Relaxed structures from a DFT study of atomic O adsorbed on Ru(0001) precovered with 15.7 Si per nm²

They can include metastable forms and reference structures, such as a clean host or a free molecule. Learned potentials proposed many of the starting structures, and made any amorphous part.

A slab (ORu64Si16), relaxed in rev-vdW-DF2 with the first 32 atoms held:
81
Lattice="10.8425 0 0 -5.4212 9.3898 0 0 0 22.5" pbc="T T F"
Ru 0 1.565 6
Ru 2.711 1.565 6
Ru 5.421 1.565 6
Ru 8.132 1.565 6
Ru -1.355 3.912 6
Ru 1.355 3.912 6
Ru 4.066 3.912 6
Ru 6.777 3.912 6
Ru -2.711 6.26 6
Ru 0 6.26 6
Ru 2.711 6.26 6
Ru 5.421 6.26 6
Ru -4.066 8.607 6
Ru -1.355 8.607 6
Ru 1.355 8.607 6
Ru 4.066 8.607 6
Ru 1.355 0.783 8.138
Ru 4.066 0.783 8.138
Ru 6.777 0.783 8.138
Ru 9.487 0.783 8.138
Ru 0 3.13 8.138
Ru 2.711 3.13 8.138
Ru 5.421 3.13 8.138
Ru 8.132 3.13 8.138
Ru -1.355 5.477 8.138
Ru 1.355 5.477 8.138
Ru 4.066 5.477 8.138
Ru 6.777 5.477 8.138
Ru -2.711 7.825 8.138
Ru 0 7.825 8.138
Ru 2.711 7.825 8.138
Ru 5.421 7.825 8.138
Ru 5.42 1.561 10.238
Ru 8.144 1.562 10.237
Ru -1.347 3.903 10.237
Ru 1.359 3.909 10.25
Ru 4.069 3.904 10.236
Ru 6.782 3.909 10.236
Ru -2.708 6.263 10.238
Ru 0.012 6.26 10.243
Ru 2.71 6.26 10.241
Ru 5.431 6.261 10.236
Ru 1.361 8.597 10.243
Ru 4.071 8.606 10.25
Ru 0.009 1.56 10.25
Ru 2.714 1.56 10.251
Ru -4.06 8.607 10.251
Ru -1.352 8.605 10.252
Ru 4.089 5.464 12.348
Ru 1.355 0.782 12.424
Ru 4.078 0.792 12.416
Ru 6.777 0.809 12.351
Ru 9.473 0.788 12.414
Ru -0.012 3.139 12.413
Ru 2.718 3.142 12.411
Ru 5.426 3.134 12.392
Ru 8.128 3.132 12.381
Ru -1.377 5.463 12.351
Ru 1.356 5.477 12.425
Ru 6.777 5.472 12.392
Ru -2.712 7.81 12.417
Ru -0.003 7.826 12.428
Ru 2.711 7.825 12.425
Ru 5.414 7.812 12.41
Si -0.003 1.57 14.439
Si 2.726 1.578 14.434
Si 5.465 1.565 14.421
Si 8.126 1.555 14.427
Si -1.355 3.92 14.426
Si 1.354 3.945 14.403
Si 4.081 3.939 14.421
Si 6.795 3.903 14.421
Si -2.684 6.227 14.422
Si -0.013 6.242 14.361
Si 2.739 6.247 14.376
Si 5.409 6.229 14.421
Si -4.075 8.587 14.434
Si -1.333 8.595 14.395
Si 1.359 8.628 14.361
Si 4.038 8.592 14.403
O 1.345 7.049 15.317

A slab (ORu64Si16), relaxed in rev-vdW-DF2 with the first 32 atoms held:
81
Lattice="10.8425 0 0 -5.4212 9.3898 0 0 0 22.5" pbc="T T F"
Ru 0 1.565 6
Ru 2.711 1.565 6
Ru 5.421 1.565 6
Ru 8.132 1.565 6
Ru -1.355 3.912 6
Ru 1.355 3.912 6
Ru 4.066 3.912 6
Ru 6.777 3.912 6
Ru -2.711 6.26 6
Ru 0 6.26 6
Ru 2.711 6.26 6
Ru 5.421 6.26 6
Ru -4.066 8.607 6
Ru -1.355 8.607 6
Ru 1.355 8.607 6
Ru 4.066 8.607 6
Ru 1.355 0.783 8.138
Ru 4.066 0.783 8.138
Ru 6.777 0.783 8.138
Ru 9.487 0.783 8.138
Ru 0 3.13 8.138
Ru 2.711 3.13 8.138
Ru 5.421 3.13 8.138
Ru 8.132 3.13 8.138
Ru -1.355 5.477 8.138
Ru 1.355 5.477 8.138
Ru 4.066 5.477 8.138
Ru 6.777 5.477 8.138
Ru -2.711 7.825 8.138
Ru 0 7.825 8.138
Ru 2.711 7.825 8.138
Ru 5.421 7.825 8.138
Ru 0.009 1.564 10.247
Ru 2.717 1.563 10.247
Ru 5.425 1.555 10.25
Ru 8.139 1.57 10.236
Ru -1.328 3.925 10.244
Ru 6.776 3.901 10.236
Ru -2.708 6.241 10.229
Ru 2.712 6.248 10.245
Ru 5.428 6.257 10.241
Ru -4.08 8.611 10.233
Ru -1.35 8.59 10.242
Ru 4.066 8.596 10.233
Ru 1.357 3.906 10.252
Ru 4.085 3.908 10.257
Ru 0.016 6.276 10.261
Ru 1.345 8.622 10.25
Ru 8.162 3.162 12.343
Ru -2.753 7.793 12.319
Ru 2.705 7.813 12.346
Ru 4.03 0.742 12.395
Ru 1.357 0.775 12.416
Ru 6.803 0.808 12.422
Ru 9.491 0.768 12.374
Ru 0.006 3.13 12.437
Ru 2.727 3.134 12.385
Ru -1.335 5.499 12.404
Ru 1.369 5.49 12.425
Ru 4.076 5.475 12.407
Ru 6.782 5.462 12.39
Ru 5.404 7.823 12.414
Ru 5.437 3.132 12.453
Ru -0.008 7.861 12.479
Si 5.205 1.554 14.294
Si 8.302 1.717 14.338
Si -0.022 1.5 14.432
Si 2.719 1.572 14.394
Si 1.419 3.839 14.416
Si 6.881 3.858 14.408
Si 4.116 3.956 14.442
Si -2.755 6.108 14.405
Si 2.727 6.219 14.408
Si 5.469 6.293 14.425
Si -1.677 8.362 14.415
Si 3.88 8.519 14.438
Si -4.191 8.634 14.424
Si 1.353 8.864 14.429
Si -1.151 4.116 14.483
Si 0.167 6.444 14.467
O 5.797 0.492 15.467

A slab (ORu64Si16), relaxed in rev-vdW-DF2 with the first 32 atoms held:
81
Lattice="10.8425 0 0 -5.4212 9.3898 0 0 0 22.5" pbc="T T F"
Ru 0 1.565 6
Ru 2.711 1.565 6
Ru 5.421 1.565 6
Ru 8.132 1.565 6
Ru -1.355 3.912 6
Ru 1.355 3.912 6
Ru 4.066 3.912 6
Ru 6.777 3.912 6
Ru -2.711 6.26 6
Ru 0 6.26 6
Ru 2.711 6.26 6
Ru 5.421 6.26 6
Ru -4.066 8.607 6
Ru -1.355 8.607 6
Ru 1.355 8.607 6
Ru 4.066 8.607 6
Ru 1.355 0.783 8.138
Ru 4.066 0.783 8.138
Ru 6.777 0.783 8.138
Ru 9.487 0.783 8.138
Ru 0 3.13 8.138
Ru 2.711 3.13 8.138
Ru 5.421 3.13 8.138
Ru 8.132 3.13 8.138
Ru -1.355 5.477 8.138
Ru 1.355 5.477 8.138
Ru 4.066 5.477 8.138
Ru 6.777 5.477 8.138
Ru -2.711 7.825 8.138
Ru 0 7.825 8.138
Ru 2.711 7.825 8.138
Ru 5.421 7.825 8.138
Ru 8.133 1.543 10.231
Ru 5.424 1.562 10.244
Ru -1.356 3.902 10.24
Ru 1.351 3.92 10.248
Ru 4.064 3.906 10.238
Ru 6.764 3.916 10.233
Ru 0.011 6.242 10.249
Ru 2.723 6.262 10.234
Ru 5.442 6.262 10.244
Ru -4.062 8.602 10.248
Ru 1.355 8.598 10.237
Ru 4.084 8.615 10.242
Ru 0.01 1.571 10.251
Ru 2.717 1.563 10.254
Ru -2.696 6.259 10.254
Ru -1.348 8.604 10.256
Ru 8.084 3.101 12.319
Ru 1.364 0.794 12.403
Ru 4.064 0.783 12.42
Ru 6.773 0.767 12.398
Ru 9.492 0.798 12.413
Ru -0.036 3.138 12.428
Ru 2.708 3.127 12.398
Ru 5.405 3.135 12.42
Ru -1.363 5.44 12.424
Ru 1.394 5.499 12.425
Ru 4.095 5.484 12.364
Ru 6.794 5.476 12.419
Ru -2.692 7.832 12.413
Ru 0.001 7.825 12.4
Ru 5.43 7.83 12.418
Ru 2.728 7.85 12.359
Si 1.3 3.937 14.317
Si 0.005 6.177 14.312
Si 2.903 6.38 14.346
Si 8.083 1.414 14.419
Si 2.71 1.548 14.44
Si 5.445 1.569 14.429
Si 0.069 1.655 14.419
Si -1.68 3.695 14.405
Si 4 3.939 14.414
Si 6.659 3.921 14.416
Si -2.58 6.271 14.416
Si 5.526 6.256 14.442
Si 1.364 8.533 14.412
Si -4.056 8.601 14.418
Si -1.326 8.61 14.441
Si 4.137 8.693 14.443
O 0.492 4.966 15.442
